Relaxed structures from a DFT study of CCHC adsorbed on Ir(211)

They can include metastable forms and reference structures, such as a clean host or a free molecule. Learned potentials proposed many of the starting structures, and made any amorphous part.

A slab (C3HIr72), relaxed in rev-vdW-DF2 with the first 36 atoms held:
76
Lattice="10.5678 0 0 -2.1136 10.3543 0 0 0 25" pbc="T T F"
Ir 9.511 0.863 6
Ir 7.397 2.589 6
Ir 5.284 4.314 6
Ir 3.17 6.04 6
Ir 1.057 7.766 6
Ir -1.057 9.492 6
Ir 3.523 0 6.788
Ir 1.409 1.726 6.788
Ir -0.705 3.451 6.788
Ir 7.75 5.177 6.788
Ir 5.636 6.903 6.788
Ir 3.523 8.629 6.788
Ir 5.988 0.863 7.575
Ir 3.875 2.589 7.575
Ir 1.761 4.314 7.575
Ir -0.352 6.04 7.575
Ir 8.102 7.766 7.575
Ir 5.988 9.492 7.575
Ir 0 0 8.363
Ir 8.454 1.726 8.363
Ir 6.341 3.451 8.363
Ir 4.227 5.177 8.363
Ir 2.114 6.903 8.363
Ir 0 8.629 8.363
Ir 2.466 0.863 9.151
Ir 0.352 2.589 9.151
Ir 8.806 4.314 9.151
Ir 6.693 6.04 9.151
Ir 4.579 7.766 9.151
Ir 2.466 9.492 9.151
Ir 7.045 0 9.938
Ir 4.932 1.726 9.938
Ir 2.818 3.451 9.938
Ir 0.705 5.177 9.938
Ir -1.409 6.903 9.938
Ir 7.045 8.629 9.938
Ir 9.497 0.844 10.717
Ir 7.386 2.569 10.702
Ir 5.273 4.296 10.719
Ir 3.148 6.025 10.7
Ir 1.037 7.752 10.71
Ir -1.057 9.489 10.696
Ir 3.502 8.607 11.447
Ir 1.392 1.703 11.461
Ir 9.845 3.423 11.457
Ir 7.725 5.151 11.47
Ir 5.621 6.872 11.463
Ir 1.399 10.336 11.461
Ir 8.115 7.791 12.238
Ir 5.982 0.904 12.286
Ir 3.862 2.576 12.255
Ir 1.781 4.315 12.263
Ir -0.356 6.049 12.253
Ir 5.995 9.504 12.256
Ir 8.444 1.733 13.123
Ir 4.191 5.193 13.146
Ir 2.112 6.885 13.12
Ir 10.564 0.007 13.15
Ir -0.006 8.623 13.152
Ir 6.349 3.424 13.277
Ir 2.43 0.805 13.766
Ir 0.354 2.577 13.78
Ir 8.847 4.29 13.79
Ir 4.556 7.798 13.78
Ir 2.439 9.418 13.76
Ir 6.719 6.076 13.889
Ir 0.652 5.117 14.501
Ir 9.122 6.836 14.495
Ir 6.983 8.591 14.497
Ir 4.861 10.276 14.503
Ir 4.907 1.551 14.599
Ir 2.702 3.425 14.626
C 5.53 4.704 14.651
C 4.328 2.978 15.709
C 4.676 4.342 15.76
H 4.431 5.041 16.564

A slab (C3HIr72), relaxed in rev-vdW-DF2 with the first 36 atoms held:
76
Lattice="10.5678 0 0 -2.1136 10.3543 0 0 0 25" pbc="T T F"
Ir 9.511 0.863 6
Ir 7.397 2.589 6
Ir 5.284 4.314 6
Ir 3.17 6.04 6
Ir 1.057 7.766 6
Ir -1.057 9.492 6
Ir 3.523 0 6.788
Ir 1.409 1.726 6.788
Ir -0.705 3.451 6.788
Ir 7.75 5.177 6.788
Ir 5.636 6.903 6.788
Ir 3.523 8.629 6.788
Ir 5.988 0.863 7.575
Ir 3.875 2.589 7.575
Ir 1.761 4.314 7.575
Ir -0.352 6.04 7.575
Ir 8.102 7.766 7.575
Ir 5.988 9.492 7.575
Ir 0 0 8.363
Ir 8.454 1.726 8.363
Ir 6.341 3.451 8.363
Ir 4.227 5.177 8.363
Ir 2.114 6.903 8.363
Ir 0 8.629 8.363
Ir 2.466 0.863 9.151
Ir 0.352 2.589 9.151
Ir 8.806 4.314 9.151
Ir 6.693 6.04 9.151
Ir 4.579 7.766 9.151
Ir 2.466 9.492 9.151
Ir 7.045 0 9.938
Ir 4.932 1.726 9.938
Ir 2.818 3.451 9.938
Ir 0.705 5.177 9.938
Ir -1.409 6.903 9.938
Ir 7.045 8.629 9.938
Ir 9.502 0.855 10.716
Ir 7.383 2.563 10.716
Ir 5.28 4.295 10.686
Ir 3.146 6.046 10.686
Ir 1.034 7.756 10.708
Ir -1.064 9.481 10.709
Ir 5.63 6.894 11.449
Ir 1.393 1.699 11.461
Ir 9.845 3.424 11.462
Ir 7.703 5.134 11.498
Ir 3.513 8.601 11.482
Ir 1.393 10.332 11.468
Ir 3.878 2.586 12.231
Ir 1.761 4.316 12.247
Ir 8.108 7.794 12.244
Ir 5.994 0.858 12.264
Ir -0.357 6.047 12.252
Ir 5.995 9.494 12.255
Ir 4.186 5.177 12.971
Ir 2.063 6.895 13.102
Ir 0.001 0.019 13.164
Ir 8.446 1.734 13.153
Ir -0.006 8.648 13.155
Ir 6.329 3.472 13.33
Ir 2.465 0.846 13.787
Ir 0.375 2.587 13.789
Ir 8.834 4.299 13.802
Ir 2.45 9.428 13.789
Ir 6.739 6.055 13.87
Ir 4.531 7.734 13.947
Ir 2.851 3.494 14.549
Ir 0.665 5.118 14.499
Ir 9.127 6.85 14.501
Ir 7.029 8.626 14.513
Ir 4.863 10.261 14.505
Ir 4.892 1.605 14.567
C 4.926 5.902 14.762
C 5.094 3.513 14.984
C 4.559 4.72 15.579
H 4.264 4.787 16.632

A slab (C3HIr72), relaxed in rev-vdW-DF2 with the first 36 atoms held:
76
Lattice="10.5678 0 0 -2.1136 10.3543 0 0 0 25" pbc="T T F"
Ir 9.511 0.863 6
Ir 7.397 2.589 6
Ir 5.284 4.314 6
Ir 3.17 6.04 6
Ir 1.057 7.766 6
Ir -1.057 9.492 6
Ir 3.523 0 6.788
Ir 1.409 1.726 6.788
Ir -0.705 3.451 6.788
Ir 7.75 5.177 6.788
Ir 5.636 6.903 6.788
Ir 3.523 8.629 6.788
Ir 5.988 0.863 7.575
Ir 3.875 2.589 7.575
Ir 1.761 4.314 7.575
Ir -0.352 6.04 7.575
Ir 8.102 7.766 7.575
Ir 5.988 9.492 7.575
Ir 0 0 8.363
Ir 8.454 1.726 8.363
Ir 6.341 3.451 8.363
Ir 4.227 5.177 8.363
Ir 2.114 6.903 8.363
Ir 0 8.629 8.363
Ir 2.466 0.863 9.151
Ir 0.352 2.589 9.151
Ir 8.806 4.314 9.151
Ir 6.693 6.04 9.151
Ir 4.579 7.766 9.151
Ir 2.466 9.492 9.151
Ir 7.045 0 9.938
Ir 4.932 1.726 9.938
Ir 2.818 3.451 9.938
Ir 0.705 5.177 9.938
Ir -1.409 6.903 9.938
Ir 7.045 8.629 9.938
Ir 9.502 0.85 10.717
Ir 7.389 2.56 10.706
Ir 5.279 4.295 10.694
Ir 3.144 6.041 10.69
Ir 1.038 7.754 10.708
Ir -1.062 9.48 10.712
Ir 1.394 1.702 11.459
Ir 9.848 3.423 11.463
Ir 7.719 5.156 11.48
Ir 5.622 6.894 11.463
Ir 3.513 8.595 11.488
Ir 1.401 10.335 11.468
Ir 8.103 7.789 12.244
Ir 5.981 0.874 12.293
Ir 3.876 2.586 12.252
Ir 1.762 4.314 12.258
Ir -0.353 6.058 12.253
Ir 5.995 9.493 12.262
Ir 4.195 5.148 12.999
Ir 8.46 1.71 13.138
Ir 6.389 3.427 13.067
Ir 2.071 6.906 13.102
Ir 0.014 0.008 13.178
Ir 0.007 8.645 13.173
Ir 2.463 0.84 13.776
Ir 0.365 2.583 13.783
Ir 8.816 4.306 13.788
Ir 2.463 9.468 13.786
Ir 6.721 6 13.881
Ir 4.546 7.702 13.959
Ir 0.641 5.127 14.501
Ir 9.107 6.839 14.498
Ir 7.024 8.603 14.516
Ir 4.868 10.265 14.512
Ir 4.97 1.749 14.608
Ir 2.763 3.533 14.611
C 4.92 5.796 14.779
C 4.563 3.387 15.49
C 4.406 4.793 15.738
H 4.06 5.124 16.725

A slab (C3HIr72), relaxed in rev-vdW-DF2 with the first 36 atoms held:
76
Lattice="10.5678 0 0 -2.1136 10.3543 0 0 0 25" pbc="T T F"
Ir 9.511 0.863 6
Ir 7.397 2.589 6
Ir 5.284 4.314 6
Ir 3.17 6.04 6
Ir 1.057 7.766 6
Ir -1.057 9.492 6
Ir 3.523 0 6.788
Ir 1.409 1.726 6.788
Ir -0.705 3.451 6.788
Ir 7.75 5.177 6.788
Ir 5.636 6.903 6.788
Ir 3.523 8.629 6.788
Ir 5.988 0.863 7.575
Ir 3.875 2.589 7.575
Ir 1.761 4.314 7.575
Ir -0.352 6.04 7.575
Ir 8.102 7.766 7.575
Ir 5.988 9.492 7.575
Ir 0 0 8.363
Ir 8.454 1.726 8.363
Ir 6.341 3.451 8.363
Ir 4.227 5.177 8.363
Ir 2.114 6.903 8.363
Ir 0 8.629 8.363
Ir 2.466 0.863 9.151
Ir 0.352 2.589 9.151
Ir 8.806 4.314 9.151
Ir 6.693 6.04 9.151
Ir 4.579 7.766 9.151
Ir 2.466 9.492 9.151
Ir 7.045 0 9.938
Ir 4.932 1.726 9.938
Ir 2.818 3.451 9.938
Ir 0.705 5.177 9.938
Ir -1.409 6.903 9.938
Ir 7.045 8.629 9.938
Ir 9.49 0.85 10.712
Ir 7.379 2.576 10.704
Ir 5.274 4.302 10.713
Ir 3.16 6.028 10.713
Ir 1.049 7.745 10.704
Ir -1.065 9.469 10.712
Ir 1.393 1.706 11.458
Ir 9.847 3.418 11.468
Ir 7.731 5.16 11.459
Ir 5.615 6.877 11.462
Ir 3.51 8.607 11.459
Ir 1.38 10.332 11.468
Ir 3.869 2.605 12.248
Ir 1.778 4.312 12.248
Ir 6.004 0.87 12.255
Ir -0.349 6.056 12.255
Ir 8.094 7.774 12.279
Ir 5.998 9.485 12.279
Ir 8.42 1.748 13.112
Ir 6.337 3.449 13.146
Ir 2.112 6.899 13.146
Ir 0.029 8.599 13.112
Ir 8.438 10.334 13.105
Ir 4.23 5.181 13.164
Ir 8.792 4.302 13.782
Ir 6.685 6.014 13.78
Ir 4.555 7.753 13.78
Ir 2.456 9.475 13.782
Ir 2.494 0.842 13.882
Ir 0.326 2.612 13.881
Ir 4.888 1.655 14.495
Ir 2.807 3.438 14.518
Ir 0.644 5.121 14.495
Ir 9.132 6.811 14.505
Ir 4.847 10.309 14.505
Ir 7.033 8.614 14.59
C 0.685 0.84 14.831
C 7.863 9.632 15.855
C 0.255 0.314 16.103
H 0.575 0.708 17.07

A slab (C3HIr72), relaxed in rev-vdW-DF2 with the first 36 atoms held:
76
Lattice="10.5678 0 0 -2.1136 10.3543 0 0 0 25" pbc="T T F"
Ir 9.511 0.863 6
Ir 7.397 2.589 6
Ir 5.284 4.314 6
Ir 3.17 6.04 6
Ir 1.057 7.766 6
Ir -1.057 9.492 6
Ir 3.523 0 6.788
Ir 1.409 1.726 6.788
Ir -0.705 3.451 6.788
Ir 7.75 5.177 6.788
Ir 5.636 6.903 6.788
Ir 3.523 8.629 6.788
Ir 5.988 0.863 7.575
Ir 3.875 2.589 7.575
Ir 1.761 4.314 7.575
Ir -0.352 6.04 7.575
Ir 8.102 7.766 7.575
Ir 5.988 9.492 7.575
Ir 0 0 8.363
Ir 8.454 1.726 8.363
Ir 6.341 3.451 8.363
Ir 4.227 5.177 8.363
Ir 2.114 6.903 8.363
Ir 0 8.629 8.363
Ir 2.466 0.863 9.151
Ir 0.352 2.589 9.151
Ir 8.806 4.314 9.151
Ir 6.693 6.04 9.151
Ir 4.579 7.766 9.151
Ir 2.466 9.492 9.151
Ir 7.045 0 9.938
Ir 4.932 1.726 9.938
Ir 2.818 3.451 9.938
Ir 0.705 5.177 9.938
Ir -1.409 6.903 9.938
Ir 7.045 8.629 9.938
Ir 9.502 0.854 10.71
Ir 7.39 2.577 10.71
Ir 5.272 4.295 10.721
Ir 3.157 6.019 10.719
Ir 1.038 7.749 10.719
Ir -1.073 9.476 10.721
Ir 9.861 3.449 11.442
Ir 1.391 1.697 11.457
Ir 7.725 5.154 11.457
Ir 5.624 6.885 11.459
Ir 3.507 8.61 11.494
Ir 1.393 10.339 11.459
Ir 5.985 0.877 12.242
Ir 6.003 9.491 12.242
Ir 3.889 2.587 12.273
Ir 1.77 4.311 12.259
Ir -0.357 6.048 12.259
Ir 8.097 7.78 12.273
Ir 8.492 1.773 13.092
Ir 4.234 5.165 13.149
Ir 2.101 6.888 13.15
Ir -0.014 8.633 13.149
Ir 6.328 3.432 13.154
Ir 8.437 10.338 13.154
Ir 2.412 0.862 13.765
Ir 0.347 2.592 13.782
Ir 8.811 4.311 13.782
Ir 6.703 5.987 13.765
Ir 4.504 7.683 13.833
Ir 2.399 9.401 13.833
Ir 7.167 0.149 14.496
Ir 2.771 3.369 14.515
Ir 0.651 5.112 14.498
Ir 9.088 6.841 14.515
Ir 4.834 1.641 14.606
Ir 6.981 8.516 14.605
C 5.121 8.669 15.48
C 3.243 10.203 15.48
C 4.3 9.581 16.281
H 4.578 9.921 17.283
